Relaxed structures: Pm-3n Nb3Pt(111) on P63/mcm Mn5Ge3(0001)

1 cell of Nb3Pt(111) on 1 of Mn5Ge3(0001), with [10-1] along [11-20]; the film is strained by −1.8% and −1.8% in the plane and +2.5% along its normal. The learned potential PET-MAD placed the film on the substrate, for up to three pairs of terminations. DFT then relaxed up to 6 Å on each side of the interface, with the rest of the substrate held and the rest of the film rigid, and the same atoms of each slab alone.

The interface (15 Ge, 25 Mn, 24 Nb and 8 Pt atoms), relaxed in r2SCAN+rVV10:
72
Lattice="7.1657 0 0 -3.5829 6.2057 0 0 0 38.4" pbc="T T F"
Ge 2.829 0 7.691
Mn 5.436 0 7.691
Mn 0.865 1.498 7.691
Ge -1.415 2.45 7.691
Ge 2.168 3.755 7.691
Mn -2.718 4.708 7.691
Mn 3.583 2.069 8.936
Mn 0 4.137 8.936
Mn 1.729 0 10.181
Ge 4.336 0 10.181
Mn -0.865 1.498 10.181
Ge 1.415 2.45 10.181
Ge -2.168 3.755 10.181
Mn 2.718 4.708 10.181
Mn 3.583 2.069 11.427
Mn 0 4.137 11.427
Ge 2.829 0 12.672
Mn 5.436 0 12.672
Mn 0.865 1.498 12.672
Ge -1.415 2.45 12.672
Ge 2.168 3.755 12.672
Mn -2.718 4.708 12.672
Mn 3.579 2.065 13.912
Mn 0.015 4.145 13.91
Mn 1.721 0.016 15.095
Ge -2.162 3.765 15.116
Ge 4.345 0.007 15.197
Mn -0.848 1.495 15.207
Ge 1.426 2.458 15.183
Mn 2.718 4.72 15.153
Mn 3.631 2.111 16.415
Mn -0.023 4.111 16.417
Ge 2.811 0.024 17.542
Mn -2.744 4.788 17.479
Mn 0.878 1.615 17.728
Ge 2.179 3.737 17.719
Ge -1.444 2.526 17.777
Mn 5.454 0.001 17.903
Mn 3.618 1.773 18.978
Mn -0.072 4.34 19.006
Pt 4.611 3.894 19.928
Nb 1.818 0.299 20.192
Nb -0.737 1.632 20.261
Nb 1.787 3.292 20.364
Pt 0.93 5.946 21.004
Nb 3.643 5.435 21.829
Nb 3.628 2.248 21.875
Nb -0.764 3.798 21.866
Pt 0.994 1.748 22.618
Nb 5.461 1.245 23.317
Nb 1.855 4.371 23.311
Nb -0.826 5.9 23.299
Pt 4.553 3.841 24.106
Nb 0.075 0.208 24.866
Nb 2.781 1.763 24.857
Nb 0.078 3.325 24.854
Pt 0.976 5.897 25.622
Nb 5.463 2.26 26.353
Nb 2.745 3.834 26.36
Nb -1.698 5.397 26.36
Pt 0.974 1.762 27.101
Nb 3.625 1.233 27.906
Nb 0.111 4.321 27.909
Nb 2.769 5.939 27.909
Pt 4.562 3.832 28.467
Nb 1.78 0.207 29.439
Nb -0.783 1.84 29.44
Nb 1.925 3.242 29.445
Pt 0.972 5.896 30.105
Nb 3.522 5.176 30.747
Nb 3.914 2.259 30.75
Nb -0.927 4.06 30.752

The strained slab of Pm-3n Nb3Pt(111) alone (24 Nb and 8 Pt atoms), relaxed in r2SCAN+rVV10:
32
Lattice="7.1657 0 0 -3.5829 6.2057 0 0 0 24" pbc="T T F"
Pt 4.683 3.855 6.589
Nb -0.631 1.608 7.046
Nb 2.111 0.38 7.054
Nb 1.795 3.367 7.052
Pt 1.097 5.926 7.8
Nb 3.691 2.291 8.481
Nb -0.641 3.78 8.484
Nb 3.814 5.492 8.478
Pt 1.096 1.781 9.324
Nb 5.563 1.276 9.984
Nb 2.006 4.374 9.982
Nb -0.699 5.908 9.987
Pt 4.681 3.856 10.747
Nb 0.193 0.219 11.52
Nb 2.907 1.787 11.517
Nb 0.192 3.352 11.52
Pt 1.098 5.922 12.285
Nb 5.584 2.284 13.016
Nb 2.866 3.858 13.024
Nb -1.577 5.421 13.023
Pt 1.095 1.786 13.764
Nb 3.746 1.257 14.569
Nb 0.232 4.345 14.573
Nb 2.89 5.963 14.572
Pt 4.683 3.856 15.131
Nb 1.901 0.231 16.102
Nb -0.662 1.864 16.103
Nb 2.046 3.266 16.108
Pt 1.093 5.92 16.769
Nb 4.035 2.283 17.414
Nb -0.805 4.084 17.416
Nb 3.643 5.2 17.41

The interface (15 Ge, 25 Mn, 24 Nb and 8 Pt atoms), relaxed in r2SCAN+rVV10:
72
Lattice="7.1657 0 0 -3.5829 6.2057 0 0 0 38.4" pbc="T T F"
Ge 2.829 0 7.548
Mn 5.436 0 7.548
Mn 0.865 1.498 7.548
Ge -1.415 2.45 7.548
Ge 2.168 3.755 7.548
Mn -2.718 4.708 7.548
Mn 3.583 2.069 8.794
Mn 0 4.137 8.794
Mn 1.729 0 10.039
Ge 4.336 0 10.039
Mn -0.865 1.498 10.039
Ge 1.415 2.45 10.039
Ge -2.168 3.755 10.039
Mn 2.718 4.708 10.039
Mn 3.583 2.069 11.284
Mn 0 4.137 11.284
Ge 2.829 0 12.529
Mn 5.436 0 12.529
Mn 0.865 1.498 12.529
Ge -1.415 2.45 12.529
Ge 2.168 3.755 12.529
Mn -2.718 4.708 12.529
Mn 3.585 2.067 13.774
Mn -0.001 4.139 13.762
Mn 1.74 0.001 15.027
Ge 4.338 0 15.03
Mn 6.292 1.503 15.034
Ge 1.414 2.447 15.015
Ge 4.996 3.756 15.025
Mn 2.716 4.698 15.044
Mn 0.002 4.13 16.245
Mn 3.581 2.075 16.328
Mn 0.856 1.491 17.481
Mn 4.443 4.707 17.508
Mn 1.843 6.2 17.535
Ge 2.856 0.015 17.576
Ge 5.719 2.472 17.595
Ge 2.158 3.709 17.601
Mn -0.012 4.143 18.724
Mn 3.594 2.047 19.137
Nb -0.649 1.512 20.011
Nb 2.608 4.823 20.026
Nb -1.897 5.997 20.018
Pt 0.025 4.099 21.153
Nb 4.466 0.549 21.46
Nb 1.889 2.035 21.484
Nb 4.465 3.526 21.475
Pt -3.558 6.178 22.379
Nb -0.909 2.504 23.087
Nb 1.876 4.099 23.087
Nb -0.893 5.71 23.083
Pt 3.609 2.034 23.832
Nb 0.93 1.538 24.581
Nb -2.649 4.608 24.576
Nb 1.797 6.175 24.582
Pt 0.024 4.107 25.364
Nb 2.711 0.474 26.096
Nb 5.405 2.043 26.094
Nb 2.704 3.595 26.089
Pt -3.56 6.173 26.866
Nb 0.886 2.53 27.629
Nb -1.769 4.148 27.633
Nb 0.956 5.633 27.634
Pt 3.61 2.037 28.271
Nb 1.865 0.059 29.135
Nb 6.192 1.515 29.131
Nb 2.763 4.531 29.132
Pt 0.023 4.105 29.812
Nb 4.354 0.439 30.583
Nb 1.855 2.191 30.582
Nb 4.619 3.472 30.583
Pt -3.562 6.168 31.046

The strained slab of Pm-3n Nb3Pt(111) alone (24 Nb and 8 Pt atoms), relaxed in r2SCAN+rVV10:
32
Lattice="7.1657 0 0 -3.5829 6.2057 0 0 0 24" pbc="T T F"
Nb -0.504 1.336 6.566
Nb 2.634 4.708 6.587
Nb -1.853 5.75 6.575
Pt 0.086 3.927 7.21
Nb 4.593 0.357 7.874
Nb 1.909 1.832 7.883
Nb 4.537 3.41 7.881
Pt 3.682 6.007 8.871
Nb -0.794 2.377 9.426
Nb 1.894 3.936 9.422
Nb -0.797 5.483 9.424
Pt 3.68 1.861 10.211
Nb 1.013 1.383 10.96
Nb 4.598 4.418 10.957
Nb 1.851 6.002 10.966
Pt 0.097 3.935 11.736
Nb 2.785 0.302 12.468
Nb 5.479 1.871 12.466
Nb 2.778 3.422 12.461
Pt 3.679 6.001 13.238
Nb 0.96 2.358 14.001
Nb -1.695 3.976 14.005
Nb 1.029 5.461 14.006
Pt 3.684 1.865 14.643
Nb 6.265 1.342 15.503
Nb 2.836 4.359 15.504
Nb -1.644 6.093 15.507
Pt 0.096 3.933 16.184
Nb 4.428 0.267 16.956
Nb 1.928 2.018 16.955
Nb 4.693 3.3 16.955
Pt 3.677 5.996 17.419

The interface (15 Ge, 25 Mn, 24 Nb and 8 Pt atoms), relaxed in r2SCAN+rVV10:
72
Lattice="7.1657 0 0 -3.5829 6.2057 0 0 0 38.4" pbc="T T F"
Mn 3.583 2.069 7.296
Mn 0 4.137 7.296
Ge 2.829 0 8.541
Mn 5.436 0 8.541
Mn 0.865 1.498 8.541
Ge -1.415 2.45 8.541
Ge 2.168 3.755 8.541
Mn -2.718 4.708 8.541
Mn 3.583 2.069 9.787
Mn 0 4.137 9.787
Mn 1.729 0 11.032
Ge 4.336 0 11.032
Mn -0.865 1.498 11.032
Ge 1.415 2.45 11.032
Ge -2.168 3.755 11.032
Mn 2.718 4.708 11.032
Mn 3.583 2.069 12.277
Mn 0 4.137 12.277
Ge 2.829 0 13.522
Mn 5.436 0 13.522
Mn 0.865 1.498 13.522
Ge -1.415 2.45 13.522
Ge 2.168 3.755 13.522
Mn -2.718 4.708 13.522
Mn 3.572 2.073 14.79
Mn 0.013 4.14 14.8
Mn 1.685 0.021 15.896
Mn 2.732 4.743 15.875
Ge 4.31 0.013 16.045
Mn -0.868 1.506 15.993
Ge -2.158 3.758 15.986
Ge 1.404 2.477 16.078
Mn 3.557 1.998 17.354
Mn -0.07 4.286 17.402
Mn -2.651 4.826 18.23
Ge 2.253 3.912 18.277
Mn 5.194 0.151 18.51
Mn 0.845 1.479 18.559
Ge -1.456 2.595 18.62
Ge -0.917 6.13 19.445
Nb 3.434 2.446 20.129
Nb 0.53 3.891 20.169
Nb 3.192 5.494 20.35
Pt 6.034 1.855 21.045
Nb -2.013 4.529 21.63
Nb 1.567 1.334 21.665
Nb 0.592 6.041 21.691
Pt 2.405 3.909 22.503
Nb 6.938 0.317 23.241
Nb 4.222 1.891 23.192
Nb -0.264 3.439 23.199
Pt -1.147 6.02 23.986
Nb 1.515 2.377 24.731
Nb 4.228 3.949 24.707
Nb 1.519 5.505 24.729
Pt 6.006 1.878 25.504
Nb 3.327 1.365 26.234
Nb -0.263 4.456 26.228
Nb -2.962 6.022 26.236
Pt 2.42 3.947 27.006
Nb 5.145 0.305 27.773
Nb 0.628 1.922 27.774
Nb 5.072 3.414 27.769
Pt -1.159 6.019 28.411
Nb 3.262 2.311 29.27
Nb 0.577 4.038 29.271
Nb 3.421 5.497 29.275
Pt 6.004 1.878 29.952
Nb 1.412 1.257 30.723
Nb -1.904 4.422 30.722
Nb 0.588 6.175 30.723
Pt 2.415 3.948 31.186
